Relaxed crystal structures

Li6PCl3 (P3m1), relaxed in r2SCAN:
{"group": "P3m1", "cell": {"a": 4.086, "c": 13.024}, "sites": [["P", "1b", "1/3", "2/3", 0], ["Cl", "1c", "2/3", "1/3", 0.2596], ["Cl", "1b", "1/3", "2/3", 0.4857], ["Cl", "1c", "2/3", "1/3", 0.7095], ["Li", "1a", 0, 0, -0.0066], ["Li", "1c", "2/3", "1/3", 0.0772], ["Li", "1b", "1/3", "2/3", 0.2003], ["Li", "1c", "2/3", "1/3", 0.4464], ["Li", "1b", "1/3", "2/3", 0.6701], ["Li", "1c", "2/3", "1/3", 0.8908]]}

Li6PCl3 (P3m1), relaxed in PBE:
{"group": "P3m1", "cell": {"a": 4.095, "c": 13.199}, "sites": [["P", "1b", "1/3", "2/3", 0], ["Cl", "1c", "2/3", "1/3", 0.2576], ["Cl", "1b", "1/3", "2/3", 0.4858], ["Cl", "1c", "2/3", "1/3", 0.7116], ["Li", "1a", 0, 0, -0.0059], ["Li", "1c", "2/3", "1/3", 0.0762], ["Li", "1b", "1/3", "2/3", 0.1971], ["Li", "1c", "2/3", "1/3", 0.443], ["Li", "1b", "1/3", "2/3", 0.669], ["Li", "1c", "2/3", "1/3", 0.8912]]}

Li4PCl (I41/amd), relaxed in r2SCAN:
{"group": "I4_1/amd", "origin": 2, "cell": {"a": 5.9, "c": 11.844}, "sites": [["P", "4a", 0, 0.75, 0.125], ["Cl", "4b", 0, 0.25, 0.375], ["Li", "16f", 0.2201, 0, 0]]}

LiPCl6 (R-3), relaxed in r2SCAN:
{"group": "R-3", "cell": {"a": 6.061, "c": 16.446}, "sites": [["P", "3a", 0, 0, 0], ["Li", "3b", 0, 0, 0.5], ["Cl", "18f", 0.2963, 0.2875, 0.0756]]}

Li6PCl3 (P-6m2), relaxed in r2SCAN:
{"group": "P-6m2", "cell": {"a": 4.147, "c": 12.236}, "sites": [["P", "1c", "1/3", "2/3", 0], ["Li", "1a", 0, 0, 0], ["Li", "2i", "2/3", "1/3", 0.0957], ["Li", "2h", "1/3", "2/3", 0.259], ["Cl", "2i", "2/3", "1/3", 0.2829], ["Cl", "1d", "1/3", "2/3", 0.5], ["Li", "1f", "2/3", "1/3", 0.5]]}

Li7PS2 (P3m1), relaxed in PBE:
{"group": "P3m1", "cell": {"a": 4.104, "c": 10.243}, "sites": [["P", "1a", 0, 0, 0], ["S", "1c", "2/3", "1/3", 0.3292], ["S", "1b", "1/3", "2/3", 0.6527], ["Li", "1b", "1/3", "2/3", 0.1223], ["Li", "1c", "2/3", "1/3", 0.0207], ["Li", "1a", 0, 0, 0.2515], ["Li", "1b", "1/3", "2/3", 0.4184], ["Li", "1c", "2/3", "1/3", 0.5769], ["Li", "1a", 0, 0, 0.7432], ["Li", "1b", "1/3", "2/3", 0.8863]]}

Li7P2Cl (R3m), relaxed in r2SCAN:
{"group": "R3m", "cell": {"a": 4.173, "c": 32.836}, "sites": [["Cl", "3a", 0, 0, 0], ["P", "3a", 0, 0, 0.7807], ["P", "3a", 0, 0, 0.2315], ["Li", "3a", 0, 0, 0.0745], ["Li", "3a", 0, 0, 0.4476], ["Li", "3a", 0, 0, 0.1505], ["Li", "3a", 0, 0, 0.8555], ["Li", "3a", 0, 0, 0.56], ["Li", "3a", 0, 0, 0.9291], ["Li", "3a", 0, 0, 0.3118]]}

Li6PCl3 (C2/m), relaxed in r2SCAN:
{"group": "C2/m", "cell": {"a": 13.538, "b": 4.16, "c": 6.935, "beta": 100.69}, "sites": [["P", "2a", 0, 0, 0], ["Cl", "2d", 0, 0.5, 0.5], ["Cl", "4i", 0.2498, 0, 0.7736], ["Li", "4i", 0.5581, 0, 0.1769], ["Li", "4i", 0.071, 0, 0.7006], ["Li", "4i", 0.1845, 0, 0.0847]]}
